Relaxed structures: amorphous SiO2/HfO2 with an oxide layer of 75% Be and 25% Zr

Each slab has the added oxide between SiO2 below and HfO2 above. Learned potentials melted, quenched and relaxed it. DFT then relaxed only its middle, for up to 12 steps.

A slab (Be6Hf24O106Si24Zr2), relaxed in r2SCAN:
162
Lattice="10.5 0 0 0 10.5 0 0 0 28" pbc="T T F"
O 8.038 7.598 5.267
O 9.515 9.741 5.29
O 1.297 8.131 5.353
O 1.598 0.231 5.517
O 1.614 5.299 5.47
O 8.597 4.931 5.653
O 6.602 9.758 5.746
O 2.584 2.646 5.767
Si 8.099 9.102 5.897
Si 0.568 9.525 5.85
O 4.185 0.449 6.228
Si 8.619 6.443 6.231
Si 1.216 6.733 6.193
Si 2.69 1.112 6.35
O 0.085 3.268 6.265
Si 1.607 3.85 6.275
O 10.165 6.702 6.633
Si 9.147 3.828 6.728
O 7.977 2.748 6.894
Si 5.559 10.349 6.886
O 2.138 6.81 7.528
O 8.351 9.051 7.509
O 0.426 9.484 7.476
O 6.371 1.012 7.633
O 7.773 6.522 7.604
O 2.039 4.202 7.793
O 2.243 1.185 7.919
O 9.152 0.88 8.094
Si 7.746 1.691 8.09
O 5.19 9.317 8.118
O 9.245 4.48 8.237
Si 9.56 9.828 8.264
Si 2.451 5.575 8.541
O 4.268 2.983 8.768
Si 8.066 5.465 8.784
O 4.051 5.562 8.787
O 6.657 4.666 8.864
Si 3.156 1.83 9.164
Si 5.096 4.34 9.286
O 7.518 2.099 9.649
O 4.016 0.589 9.71
Si 4.954 9.78 9.656
O 1.556 5.942 9.818
O 9.882 9.411 9.766
O 6.437 10.204 10.194
O 8.393 6.004 10.258
O 2.163 2.3 10.385
O 4.361 8.691 10.679
Si 7.091 1.03 10.788
O 5.341 3.995 10.842
O 0.406 4.111 11.201
Si 1.097 5.594 11.325
Si 9.38 9.455 11.276
O 8.522 0.407 11.415
O 8.381 8.264 11.54
Si 1.206 2.789 11.6
Si 8.74 6.678 11.701
O 6.217 1.779 11.893
O 10.373 6.535 11.864
O 0.124 1.704 12.189
O 2.431 5.499 12.21
Si 4.109 9.003 12.285
O 0.076 9.503 12.332
Si 5.75 3.678 12.383
O 4.312 0.049 12.607
Be 9.28 1.114 12.602
O 2.559 8.584 12.612
Be 4.934 1.372 12.74
O 5.205 5.17 12.949
O 7.85 6.285 12.969
O 1.892 2.963 13.092
O 4.539 2.855 13.188
O 7.214 3.633 13.166
O 5.12 8.093 13.157
Si 1.318 9.273 13.385
Be 0.955 1.626 13.595
O 1.772 0.285 13.831
Hf 3.34 4.677 13.8
O 8.832 0.776 13.942
Zr 6.134 6.669 14.049
O 1.512 5.628 14.664
O 0.903 8.397 14.676
Si 7.531 3.752 14.756
O 0.525 1.98 15.105
O 9.15 3.727 15.067
O 4.373 5.84 15.171
Be 1.472 7.059 15.247
O 4.693 0.917 15.395
O 2.761 3.435 15.446
Hf 0.665 4.002 15.406
O 6.86 5.053 15.413
Zr 2.808 1.282 15.463
O 7.114 2.375 15.55
Hf 9.041 1.449 15.708
O 6.33 7.518 15.966
O 1.854 7.324 16.726
O 1.996 10.395 16.679
O 9.691 10.39 16.779
O 7.098 0.089 16.896
O 9.626 7.302 16.898
Hf 5.399 5.602 16.967
Hf 5.6 1.655 17.063
Be 2.819 3.678 17.208
Hf 0.427 8.838 17.181
O 1.111 3.893 17.27
Hf 5.837 8.918 17.317
O 3.494 2.137 17.424
O 5.969 3.642 17.49
O 3.579 5.026 17.667
O 8.94 2.157 17.755
O 4.672 7.374 17.973
O 4.686 10.419 17.99
Be 0.38 4.653 18.383
Hf 2.762 6.84 18.42
Hf 8.419 0.111 18.482
Hf 2.699 0.392 18.531
Hf 7.779 3.618 18.528
O 9.371 4.977 18.476
O 6.951 5.689 18.624
Hf 8.661 6.985 18.562
O 7.093 8.755 18.821
O 1.819 8.864 18.845
O 9.619 8.915 18.838
O 6.822 1.737 18.99
O 1.391 1.657 19.066
O 1.326 5.618 19.062
O 2.811 0.112 20.622
O 8.062 0.112 20.627
O 2.809 3.612 20.625
O 8.061 3.611 20.628
O 2.812 7.112 20.621
O 8.063 7.11 20.627
O 0.283 0.112 20.815
O 5.534 0.112 20.819
O 0.281 3.612 20.819
O 5.532 3.61 20.819
O 0.283 7.112 20.818
O 5.536 7.111 20.818
Hf 1.397 1.863 21.106
Hf 6.649 1.862 21.111
Hf 1.397 5.363 21.105
Hf 6.648 5.36 21.109
Hf 1.399 8.862 21.104
Hf 6.65 8.861 21.108
Hf 4.062 0.11 22.208
Hf 9.314 0.11 22.21
Hf 4.061 3.609 22.209
Hf 9.312 3.611 22.213
Hf 4.062 7.11 22.206
Hf 9.312 7.111 22.211
O 2.766 1.863 22.581
O 5.208 1.861 22.636
O 8.018 1.863 22.586
O 10.46 1.86 22.632
O 2.765 5.366 22.58
O 5.207 5.359 22.631
O 8.016 5.363 22.585
O 10.459 5.362 22.634
O 2.767 8.865 22.578
O 5.208 8.86 22.631
O 8.017 8.864 22.584
O 10.46 8.862 22.631

A slab (Be6Hf24O106Si24Zr2), relaxed in r2SCAN:
162
Lattice="10.5 0 0 0 10.5 0 0 0 28" pbc="T T F"
O 3.55 8.438 5.227
O 6.117 7.909 5.288
O 0.806 8.001 5.421
O 8.722 7.001 5.46
O 2.307 5.9 5.668
Si 2.321 7.546 5.849
O 5.354 0.035 5.886
O 6.654 5.325 5.929
Si 4.986 8.916 5.914
Si 7.18 6.887 6.019
O 6.625 2.439 6.291
Si 10.06 7.42 6.325
Si 6.469 0.862 6.811
O 7.717 10.283 6.755
O 0.992 3.598 6.862
Si 6.401 3.985 6.872
Si 1.484 5.181 6.917
O 0.138 6.085 7.086
O 4.889 4.062 7.441
O 9.618 8.591 7.377
O 7.299 7.582 7.505
O 2.421 7.739 7.464
O 4.834 8.659 7.52
Si 8.091 9.01 7.742
O 7.447 4.266 8.071
O 2.571 5.163 8.142
Si 1.266 2.675 8.197
O 0.709 1.144 8.309
Si 3.432 8.661 8.314
O 2.777 10.134 8.307
O 6.251 1.048 8.436
O 2.889 2.609 8.388
Si 3.678 4.028 8.508
O 10.393 3.438 8.929
Si 8.814 3.94 9.061
O 8.019 9.654 9.196
Si 1.641 0.305 9.318
Si 6.701 10.487 9.659
O 8.975 5.382 9.796
O 3.23 8.101 9.844
O 8.194 2.794 10.005
O 4.263 4.344 10.002
O 5.7 9.239 10.051
O 1.156 9.58 10.278
O 1.74 1.606 10.405
O 7.514 7.363 10.877
O 7.111 0.73 11.017
O 6.739 4.852 10.991
Si 8.034 5.825 11.02
O 4.991 6.713 11.019
Si 2.414 8.84 11.042
Si 6.008 7.986 11.058
Si 5.148 5.086 11.153
Si 8.238 1.866 11.308
O 9.758 1.222 11.415
O 3.382 10.046 11.538
Si 0.685 2.002 11.585
O 0.408 3.5 12.03
O 4.131 1.963 12.319
O 8.926 5.673 12.387
O 1.958 8.027 12.358
O 5.965 8.652 12.542
Si 3.513 0.596 12.746
O 7.838 2.6 12.668
O 4.798 4.501 12.653
O 1.548 1.101 12.805
Be 9.962 4.395 12.901
Be 3.946 3.237 13.153
Be 9.11 6.854 13.442
O 6.376 6.27 13.64
Be 5.837 4.893 13.843
O 0.029 6.955 13.809
Si 6.511 7.813 13.81
Si 1.171 8.039 13.806
O 0.36 9.526 13.926
O 8.155 8.105 14.001
Si 0.689 0.614 14.126
O 3.898 10.373 14.104
O 9.67 1.131 14.33
O 9.598 4.043 14.346
O 3.199 3.261 14.419
Zr 8.156 2.829 14.626
O 6.512 4.062 14.969
O 5.778 8.418 15.125
Zr 8.678 9.917 15.099
O 7.236 0.766 15.164
O 2.012 7.941 15.154
Be 4.713 9.646 15.174
O 1.637 1.11 15.309
Be 2.629 2.397 15.409
O 10.062 10.039 16.578
O 4.879 10.057 16.667
O 7.839 2.705 16.836
O 5.28 2.604 16.943
O 0.025 6.041 16.91
O 5.231 6.075 16.86
O 7.73 6.176 16.919
O 7.638 9.441 16.888
O 0.017 2.675 17.019
O 2.53 2.666 16.964
O 2.522 5.968 17.004
Hf 6.398 4.386 17.107
Hf 1.374 7.662 17.077
Hf 6.376 0.956 17.16
Hf 6.406 7.724 17.154
O 2.158 9.628 17.226
Hf 1.122 0.909 17.36
Hf 1.139 4.382 17.384
Hf 9.096 6.172 18.416
O 10.221 8.002 18.397
Hf 3.759 9.701 18.45
Hf 3.91 2.627 18.504
Hf 9.078 2.669 18.476
Hf 3.877 6.107 18.461
O 4.955 7.986 18.502
Hf 9.033 9.629 18.455
O 4.988 4.373 18.682
O 10.185 0.833 18.792
O 4.984 0.859 18.768
O 7.66 0.893 18.793
O 7.683 4.369 18.834
O 10.211 4.418 18.811
O 2.452 0.971 18.936
O 2.473 7.765 18.882
O 7.679 7.867 18.9
O 2.441 4.337 18.953
O 3.58 2.636 20.58
O 8.83 2.633 20.579
O 3.581 6.125 20.579
O 8.83 6.13 20.578
O 3.584 9.626 20.574
O 8.836 9.628 20.578
O 1.051 2.629 20.769
O 6.301 2.63 20.773
O 1.052 6.128 20.77
O 6.302 6.128 20.775
O 1.056 9.629 20.777
O 6.307 9.627 20.767
Hf 2.167 0.88 21.059
Hf 7.419 0.88 21.055
Hf 2.171 4.379 21.061
Hf 7.42 4.379 21.061
Hf 2.171 7.877 21.057
Hf 7.422 7.878 21.061
Hf 4.833 2.629 22.166
Hf 10.082 2.629 22.164
Hf 4.833 6.127 22.167
Hf 10.084 6.128 22.164
Hf 4.836 9.626 22.159
Hf 10.083 9.627 22.166
O 3.536 0.881 22.53
O 8.784 0.882 22.531
O 3.537 4.386 22.54
O 8.788 4.386 22.537
O 3.54 7.879 22.529
O 8.79 7.88 22.536
O 0.727 0.88 22.588
O 5.978 0.876 22.58
O 0.731 4.376 22.587
O 5.981 4.375 22.591
O 0.733 7.876 22.587
O 5.982 7.88 22.587

A slab (Be6Hf24O106Si24Zr2), relaxed in r2SCAN:
162
Lattice="10.5 0 0 0 10.5 0 0 0 28" pbc="T T F"
O 10.174 3.996 5.383
O 0.719 6.55 5.451
O 10.313 9.225 5.544
O 7.575 3.194 5.685
O 9.475 1.37 5.775
O 2.319 4.42 5.762
O 6.128 1.006 5.861
O 4.923 3.544 6.036
Si 0.816 5 6.016
Si 9.132 2.937 6.092
Si 0.765 8.012 6.155
O 2.261 8.677 6.215
O 4.152 6.164 6.304
Si 10.264 0.127 6.428
Si 6.217 2.586 6.362
O 5.412 8.695 6.438
Si 3.755 4.588 6.535
O 3.888 0.28 6.615
O 1.303 0.606 6.644
Si 5.433 10.312 6.756
Si 2.505 10.096 7.017
Si 4.936 7.294 7.181
O 0.504 5.069 7.614
O 6.242 6.45 7.628
O 9.269 3.171 7.696
O 0.287 7.834 7.699
O 9.679 10.195 7.891
O 6.409 2.52 7.988
O 8.171 8.088 8.049
O 3.454 4.271 8.098
O 6.099 10.469 8.238
Si 9.619 8.668 8.449
Si 9.75 4.507 8.481
O 4.032 7.667 8.485
O 8.523 5.543 8.607
Si 7.463 6.754 8.62
O 2.544 9.824 8.609
Si 6.594 1.3 9.049
Si 3.268 8.68 9.504
Si 3.7 4.373 9.675
O 7.882 1.052 9.975
O 10.154 4.115 9.971
O 9.852 8.53 10.007
O 5.276 4.62 10.079
O 6.907 6.989 10.101
O 5.458 1.519 10.207
O 3.272 2.939 10.266
O 2.188 7.865 10.401
O 2.781 5.409 10.468
O 4.36 9.251 10.578
O 7.641 3.73 10.947
Si 4.322 2.112 11.136
Si 9.285 3.687 11.267
Si 6.203 4.317 11.385
Si 2.622 6.68 11.431
Si 8.403 1.021 11.547
O 9.611 2.116 11.565
Si 9.603 8.635 11.597
Si 7.126 7.048 11.698
O 8.841 10.022 11.854
O 3.421 1.101 11.961
O 8.657 7.361 12.041
Si 4.74 8.604 12.028
O 4.05 7.135 12.07
O 5.167 3.203 12.197
O 6.301 8.319 12.248
O 6.511 5.638 12.275
O 0.423 8.545 12.434
O 9.673 4.622 12.466
O 7.488 1.433 12.837
O 1.771 6.335 12.774
O 4.324 9.564 13.248
Be 0.751 7.416 13.321
Si 3.447 0.404 13.425
Be 4.932 3.018 13.904
Be 10.023 4.326 13.863
O 2.02 0.051 14.049
O 4.202 1.538 14.33
Be 1.087 1.082 14.735
Zr 8.091 1.969 14.691
O 6.238 3.315 14.728
O 3.74 3.935 14.711
O 0.814 4.494 14.669
O 0.733 7.47 14.847
O 10.034 0.88 14.921
O 9.061 3.651 14.873
Zr 2.467 5.759 14.884
O 3.209 7.607 15.148
Be 1.93 8.518 15.217
Be 3.28 2.416 15.381
O 1.791 2.007 15.848
Hf 5.37 4.185 16.322
O 7.108 1.407 16.354
O 6.393 5.947 16.439
Hf 10.44 4.1 16.518
O 1.293 9.259 16.487
O 3.874 5.645 16.637
O 1.327 5.807 16.65
O 6.397 9.187 16.641
O 9.261 5.769 16.7
O 4.228 2.297 16.755
O 9.22 9.149 16.759
O 3.977 9.386 16.849
Hf 10.348 0.356 16.933
Hf 10.468 7.482 16.943
O 9.573 2.272 17.016
Hf 5.113 7.554 16.956
Hf 5.331 0.43 17.112
O 6.651 3.795 17.84
O 1.355 3.809 18.044
Hf 7.763 5.701 18.122
Hf 7.937 2.217 18.229
Hf 2.657 2.27 18.183
Hf 7.746 9.15 18.213
Hf 2.515 9.299 18.212
O 1.387 0.583 18.268
Hf 2.578 5.643 18.256
O 6.551 7.433 18.445
O 1.343 7.554 18.413
O 9.115 0.388 18.636
O 6.585 0.46 18.612
O 3.867 7.429 18.596
O 9.088 7.428 18.63
O 3.897 0.544 18.693
O 3.81 4.003 18.722
O 9.008 4.045 18.7
O 2.697 2.233 20.325
O 7.948 2.235 20.33
O 2.689 5.719 20.328
O 7.939 5.719 20.33
O 2.696 9.223 20.327
O 7.948 9.223 20.328
O 5.223 2.228 20.522
O 10.472 2.225 20.52
O 5.215 5.727 20.529
O 10.466 5.721 20.524
O 5.218 9.224 20.523
O 10.472 9.22 20.516
Hf 4.107 0.477 20.811
Hf 9.358 0.472 20.81
Hf 4.102 3.976 20.815
Hf 9.348 3.972 20.815
Hf 4.102 7.474 20.815
Hf 9.354 7.47 20.812
Hf 1.439 2.224 21.907
Hf 6.69 2.227 21.912
Hf 1.434 5.72 21.912
Hf 6.685 5.725 21.915
Hf 1.438 9.22 21.907
Hf 6.688 9.224 21.909
O 0.291 0.47 22.335
O 2.73 0.476 22.276
O 5.542 0.476 22.338
O 7.981 0.477 22.276
O 0.284 3.971 22.341
O 2.726 3.973 22.286
O 5.534 3.976 22.344
O 7.976 3.976 22.291
O 0.287 7.473 22.34
O 2.726 7.472 22.282
O 5.537 7.479 22.345
O 7.978 7.472 22.281

A slab (Be6Hf24O106Si24Zr2), relaxed in r2SCAN:
162
Lattice="10.5 0 0 0 10.5 0 0 0 28" pbc="T T F"
O 3.506 0.895 5.153
O 6.03 0.002 5.28
O 0.724 1.404 5.303
O 8.492 1.073 5.381
O 3.828 8.836 5.592
Si 4.524 10.298 5.816
Si 2.151 1.126 6.036
Si 7.138 0.727 6.226
Si 9.848 1.529 6.161
O 7.426 4.479 6.209
O 1.508 7.546 6.154
O 4.62 3.964 6.265
O 1.972 4.996 6.362
O 9.909 5.659 6.444
O 9.697 3.078 6.567
Si 2.565 8.672 6.636
O 6.497 2.115 6.797
Si 0.924 6.165 6.828
O 1.912 10.171 6.758
O 2.488 2.455 6.932
Si 6.124 3.7 6.868
Si 3.104 3.962 6.933
Si 8.919 4.444 6.915
O 7.571 10.186 7.41
O 4.598 0.019 7.454
O 9.974 0.565 7.474
O 3.237 8.404 8.111
Si 8.942 10.105 8.292
O 6.092 4.233 8.412
O 3.309 4.565 8.398
O 0.801 6.593 8.397
O 8.658 4.427 8.534
O 9.435 8.549 8.526
Si 4.135 9.627 8.739
Si 0.157 7.79 9.352
Si 7.315 4.438 9.459
O 5.296 8.997 9.626
O 3.151 0.002 9.706
O 8.611 0.191 9.772
Be 3.733 1.413 9.944
Si 2.961 4.155 9.925
O 1.222 8.816 9.922
O 5.154 1.685 9.956
O 2.574 2.512 10.175
O 7.131 5.898 10.18
O 1.532 4.822 10.298
O 7.319 3.305 10.567
Be 2.37 9.425 10.606
O 0.178 1.397 10.725
O 10.019 7.112 10.685
O 4.131 4.393 11.037
Si 9.401 0.448 11.199
Si 5.125 8.968 11.242
Zr 6.535 1.614 11.36
Si 1.468 2.021 11.393
O 3.477 8.832 11.634
Si 6.773 6.405 11.664
O 5.645 7.536 11.72
Si 1.013 4.864 11.84
O 5.821 10.218 11.901
O 9.812 9.635 11.994
O 8.373 1.293 12.071
Si 9.62 6.892 12.219
O 2.225 0.961 12.306
O 1.222 3.325 12.329
O 10.061 5.307 12.357
O 8.043 7.013 12.433
Si 4.894 4.261 12.484
O 2.041 5.951 12.464
O 6.172 5.202 12.551
O 5.486 2.753 12.845
Be 3.336 8.534 13.146
Be 9.792 9.425 13.52
O 10.252 7.646 13.58
O 3.879 4.609 13.693
Si 2.842 5.829 13.858
O 3.626 7.241 14.01
O 3.299 9.64 14.194
Hf 2.241 0.819 14.318
O 0.409 10.311 14.346
O 6.314 0.782 14.474
Si 5.443 2.097 14.477
O 3.857 1.893 14.566
O 8.51 9.678 14.566
Be 6.952 9.926 14.804
O 1.729 5.584 15.004
O 9.158 2.264 15.159
Hf 0.158 6.72 15.383
O 5.977 3.255 15.47
O 9.282 5.421 15.599
O 6.099 8.778 15.56
Zr 9.585 0.423 15.738
Hf 4.051 8.521 15.768
O 1.443 1.864 15.917
O 2.085 8.08 16.23
Hf 9.178 3.605 16.517
O 3.798 4.671 17.047
O 3.968 10.054 16.951
O 0.375 9.747 17.134
O 7.654 10.412 17.068
O 4.063 2.165 17.175
Hf 2.297 3.142 17.207
O 0.509 4.235 17.247
Hf 5.589 3.433 17.44
O 0.044 7.283 17.412
O 4.769 7.439 17.465
Hf 6.532 8.641 17.591
O 9.674 1.758 17.721
O 7.61 3.12 17.664
Si 1.397 8.423 17.686
O 7.536 7.176 18.267
Hf 4.079 0.681 18.537
Hf 7.744 1.141 18.598
Hf 3.897 5.968 18.559
O 2.103 7.126 18.609
Hf 0.488 0.562 18.669
O 2.144 1.777 18.703
Hf 0.517 5.695 18.652
O 5.802 1.824 18.783
O 2.006 9.581 18.922
O 5.572 4.815 19.024
O 2.236 4.61 19.105
O 9.125 5.075 19.092
O 5.714 9.764 19.075
Be 7.871 6.038 19.186
O 9.186 10.225 19.237
O 0.456 0.63 20.74
O 3.951 0.628 20.744
O 7.455 0.629 20.745
O 0.457 5.879 20.736
O 3.942 5.879 20.736
O 7.447 5.878 20.732
O 0.457 3.352 20.938
O 3.954 3.352 20.936
O 7.458 3.353 20.934
O 0.451 8.604 20.931
O 3.95 8.603 20.937
O 7.452 8.603 20.928
Hf 2.205 4.47 21.224
Hf 5.704 4.468 21.218
Hf 9.208 4.467 21.221
Hf 2.2 9.72 21.224
Hf 5.702 9.72 21.228
Hf 9.203 9.72 21.224
Hf 0.456 1.881 22.328
Hf 3.956 1.883 22.327
Hf 7.457 1.885 22.327
Hf 0.45 7.134 22.321
Hf 3.948 7.13 22.321
Hf 7.449 7.133 22.317
O 2.203 0.589 22.699
O 5.705 0.59 22.701
O 9.21 0.59 22.697
O 5.708 3.032 22.747
O 2.201 5.84 22.698
O 5.697 5.839 22.687
O 9.201 5.842 22.688
O 5.702 8.28 22.749
O 9.198 8.282 22.748
O 2.207 3.032 22.755
O 9.206 3.033 22.754
O 2.197 8.283 22.751

A slab (Be6Hf24O106Si24Zr2), relaxed in r2SCAN:
162
Lattice="10.5 0 0 0 10.5 0 0 0 28" pbc="T T F"
O 4.682 3.587 5.224
O 3.889 1.062 5.308
O 7.399 4.626 5.336
O 5.248 6.187 5.301
O 4.439 8.883 5.398
O 0.279 1.008 5.74
O 2.062 2.992 5.66
Si 5.783 4.693 5.719
Si 3.622 2.554 5.947
O 9.86 3.636 5.912
O 8.658 9.953 5.997
O 9.553 6.292 6.07
Si 5.192 7.603 6.096
Si 4.602 10.347 6.105
Si 0.587 2.57 6.232
Si 8.778 4.847 6.236
O 6.201 0.14 6.273
O 6.732 8.081 6.373
O 0.325 8.695 6.507
Si 10.162 10.208 6.538
Si 7.301 9.563 6.775
Si 10.303 7.266 7.161
O 5.727 4.439 7.311
O 4.367 7.405 7.466
O 3.867 2.398 7.566
O 4.069 10.345 7.65
O 0.714 2.523 7.848
O 8.222 4.952 7.783
O 1.017 6.368 7.777
O 10.142 0.188 8.092
O 9.318 7.638 8.405
O 7.586 9.566 8.378
Si 6.739 4.906 8.469
Si 4.22 1.172 8.592
Si 10.347 1.604 8.859
O 8.924 2.342 8.928
Si 4.479 6.776 8.939
O 5.944 6.1 9.15
O 5.661 1.107 9.285
O 3.125 5.98 9.301
Si 1.498 6.252 9.375
Si 8.529 8.674 9.354
O 6.771 3.735 9.592
O 3.095 1.137 9.756
O 4.71 7.999 10.027
Si 7.985 2.828 10.111
O 1.232 7.703 10.067
O 9.657 9.41 10.248
O 0.576 1.661 10.305
O 0.766 5.12 10.261
O 7.47 7.96 10.342
Si 6.057 0.918 10.858
Si 1.986 1.053 10.921
O 7.583 1.523 10.956
Si 5.997 8.292 10.958
Si 0.512 8.833 10.975
O 8.827 3.898 11.063
O 1.613 10.007 11.229
Be 10.412 4.496 11.29
O 6.028 9.868 11.351
O 5.168 1.833 11.763
O 2.454 1.831 12.26
O 5.935 7.355 12.305
O 8.232 6.093 12.418
O 10.461 8.289 12.373
Si 8.434 4.492 12.608
O 10.065 4.357 12.931
Be 5.689 2.471 13.019
O 7.115 3.812 13.242
Si 7.227 7.065 13.238
O 4.446 3.546 13.404
Si 3.029 2.678 13.571
O 7.76 8.51 13.746
Be 0.362 3.463 14.005
O 1.854 3.63 14.03
O 6.303 1.373 14.061
Zr 9.964 8.863 14.177
O 4.591 9.489 14.245
O 1.006 10.099 14.329
O 7.001 6.242 14.62
O 8.669 0.043 14.693
O 10.039 2.442 14.743
Hf 5.462 4.891 14.682
Hf 6.408 9.965 14.707
O 3.443 1.603 14.765
O 0.457 7.347 14.929
O 4.15 6.246 15.011
Zr 2.819 10.11 14.984
Be 6.674 2.283 15.239
Si 9.222 1.335 15.49
O 5.544 3.211 15.776
O 7.861 2.001 16.132
O 2.646 8.531 16.437
O 5.799 0.281 16.545
O 6.104 8.298 16.486
O 9.217 8.441 16.578
O 2.734 0.573 16.848
O 9.981 0.746 16.828
O 5.914 5.689 16.824
O 9.415 5.83 16.811
Hf 4.126 7.036 16.828
Hf 0.599 7.125 16.813
O 2.315 5.967 16.929
Hf 4.442 1.774 16.966
Hf 7.661 7.022 17.046
Be 7.675 1.926 17.797
O 3.868 3.414 17.933
Be 0.002 1.887 17.97
O 0.829 3.312 17.969
O 6.269 2.573 18.102
O 9.004 2.667 18.233
O 0.742 8.621 18.248
Hf 9.472 9.741 18.233
Hf 5.994 9.612 18.27
Hf 2.536 9.719 18.291
Hf 5.752 4.425 18.385
Hf 9.548 4.519 18.374
Hf 2.308 4.587 18.369
O 4.242 8.533 18.402
O 7.718 0.452 18.635
O 7.668 8.355 18.568
O 7.645 5.526 18.71
O 4.32 0.584 18.783
O 4.16 5.803 18.781
O 0.622 0.645 18.872
O 0.628 5.808 18.853
O 2.434 4.593 20.461
O 5.932 4.593 20.461
O 9.428 4.595 20.464
O 2.443 9.844 20.457
O 5.944 9.843 20.462
O 9.439 9.845 20.458
O 2.436 1.873 20.651
O 5.937 1.871 20.658
O 9.436 1.875 20.655
O 2.437 7.122 20.655
O 5.939 7.122 20.657
O 9.438 7.123 20.656
Hf 0.686 0.76 20.937
Hf 4.186 0.759 20.941
Hf 7.687 0.758 20.944
Hf 0.686 6.009 20.944
Hf 4.187 6.009 20.942
Hf 7.686 6.008 20.945
Hf 2.433 3.344 22.044
Hf 5.933 3.346 22.047
Hf 9.433 3.345 22.048
Hf 2.44 8.597 22.043
Hf 5.941 8.596 22.048
Hf 9.44 8.596 22.045
O 0.679 4.64 22.418
O 4.182 4.644 22.419
O 7.677 4.64 22.422
O 0.689 9.892 22.41
O 4.191 9.895 22.419
O 7.692 9.892 22.42
O 0.686 2.197 22.468
O 4.181 2.201 22.467
O 7.685 2.198 22.472
O 0.69 7.45 22.471
O 7.691 7.448 22.473
O 4.189 7.452 22.467

A slab (Be6Hf24O106Si24Zr2), relaxed in r2SCAN:
162
Lattice="10.5 0 0 0 10.5 0 0 0 28" pbc="T T F"
O 6.337 0.711 5.339
O 6.951 3.549 5.27
O 4.456 2.57 5.64
O 8.089 6.135 5.595
O 9.718 8.455 5.652
Si 6.037 2.273 5.781
O 7.079 8.586 5.822
O 1.895 8.942 5.804
O 0.237 0.528 5.947
Si 7.242 4.876 6.242
Si 8.378 7.651 6.187
Si 0.393 9.435 6.245
O 2.039 2.406 6.277
O 3.613 6.975 6.331
O 4.548 9.423 6.311
Si 6.135 9.835 6.261
O 5.799 5.492 6.636
Si 3.227 8.515 6.659
O 9.952 2.892 6.768
Si 0.662 1.818 6.853
Si 3.451 2.865 6.896
O 3.433 4.455 7.178
Si 4.321 5.8 7.202
O 6.229 2.314 7.379
O 8.01 4.345 7.586
O 8.595 7.397 7.775
O 6.647 10.227 7.758
O 0.296 9.447 7.859
Si 8.977 3.139 8.05
O 2.76 8.645 8.233
O 3.767 2.085 8.313
Si 6.831 1.205 8.379
O 0.946 1.65 8.463
O 8.358 1.677 8.481
O 4.397 6.359 8.698
Si 1.286 8.733 8.92
O 0.512 7.299 9.097
Si 9.339 7.426 9.253
O 9.816 3.396 9.4
O 6.017 1.329 9.737
Si 4.526 1.99 9.751
Si 0.209 2.059 9.874
O 9.026 8.838 10.034
O 8.869 6.14 10.136
Si 4.282 7.006 10.188
O 4.474 8.64 10.173
O 1.809 9.57 10.19
O 4.804 3.488 10.342
O 3.719 0.839 10.569
O 9.784 0.88 10.553
Si 3.358 9.752 10.715
O 1.252 2.759 10.874
O 2.871 6.875 11.021
O 5.277 6.071 11.066
Si 9.287 9.962 11.215
Si 5.558 4.495 11.43
Be 0.773 4.056 11.458
O 7.192 4.484 11.467
Si 8.521 5.453 11.586
O 9.741 4.264 11.94
O 0.061 9.49 12.055
O 1.763 4.973 12.238
O 8.019 9.964 12.249
O 3.286 9.471 12.285
Si 2.359 6.495 12.511
O 8.559 6.535 12.722
O 4.845 4.014 12.802
O 1.426 7.621 13.164
Si 9.742 3.413 13.419
O 8.76 2.177 13.502
Hf 3.004 3.771 13.506
Si 0.65 9.029 13.45
O 0.805 2.893 13.602
O 5.774 10.359 13.593
Si 7.272 9.779 13.712
O 3.334 6.069 13.762
Hf 3.842 10.328 13.896
O 3.186 1.745 14.076
Be 8.607 7.257 14.088
O 1.389 10.288 14.196
O 7.313 8.263 14.343
O 9.881 8.516 14.355
O 9.389 4.521 14.479
Be 8.129 1.72 14.797
O 8.044 0.154 14.904
O 3.441 8.875 15.081
Hf 1.383 1.734 15.217
O 2.583 3.86 15.371
O 8.591 6.574 15.579
Hf 3.374 7.044 15.672
O 7.793 2.638 16.025
Zr 9.484 9.462 16.109
O 0.027 0.653 16.29
O 4.974 6.124 16.342
O 0.157 3.147 16.375
Hf 8.838 4.563 16.36
Zr 6.913 7.264 16.432
O 1.768 6.179 16.463
O 5.721 8.869 16.51
O 0.516 8.415 16.93
O 5.268 1.703 17.143
Hf 1.738 4.283 17.147
O 2.189 1.96 17.183
O 7.108 5.272 17.232
Be 0.6 6.809 17.459
O 8.179 8.673 17.46
O 10.195 5.481 17.629
O 3.38 7.941 17.631
Hf 7.148 2.072 17.836
O 8.662 0.656 18.023
Hf 10.409 1.793 18.113
O 3.561 4.084 18.111
Hf 5.298 5.237 18.227
O 8.852 3.37 18.346
Hf 4.978 9.011 18.273
Hf 3.851 1.92 18.379
Hf 1.807 8.94 18.384
Be 7.832 9.886 18.352
O 3.492 10.399 18.554
O 5.932 7.152 18.729
O 6.449 10.464 18.819
O 0.849 0.157 18.876
O 6.078 3.48 18.882
O 0.804 3.576 18.899
Be 9.917 4.58 18.924
O 1.168 7.128 18.916
O 4.839 1.82 20.474
O 10.091 1.819 20.467
O 4.84 5.319 20.475
O 10.091 5.32 20.469
O 4.841 8.819 20.474
O 10.091 8.819 20.47
O 2.118 1.814 20.669
O 7.366 1.815 20.67
O 2.118 5.315 20.668
O 7.367 5.315 20.669
O 2.119 8.815 20.666
O 7.368 8.814 20.67
Hf 1.006 0.064 20.953
Hf 6.255 0.063 20.959
Hf 1.005 3.564 20.953
Hf 6.254 3.565 20.958
Hf 1.005 7.064 20.952
Hf 6.255 7.064 20.958
Hf 3.591 1.813 22.059
Hf 8.843 1.814 22.053
Hf 3.59 5.314 22.058
Hf 8.842 5.314 22.055
Hf 3.59 8.813 22.057
Hf 8.843 8.813 22.056
O 4.886 0.066 22.431
O 10.138 0.068 22.426
O 4.886 3.566 22.432
O 10.138 3.566 22.425
O 4.886 7.067 22.432
O 10.139 7.067 22.427
O 2.446 0.064 22.481
O 7.698 0.064 22.482
O 2.445 3.565 22.48
O 7.698 3.565 22.48
O 2.445 7.064 22.48
O 7.697 7.064 22.483
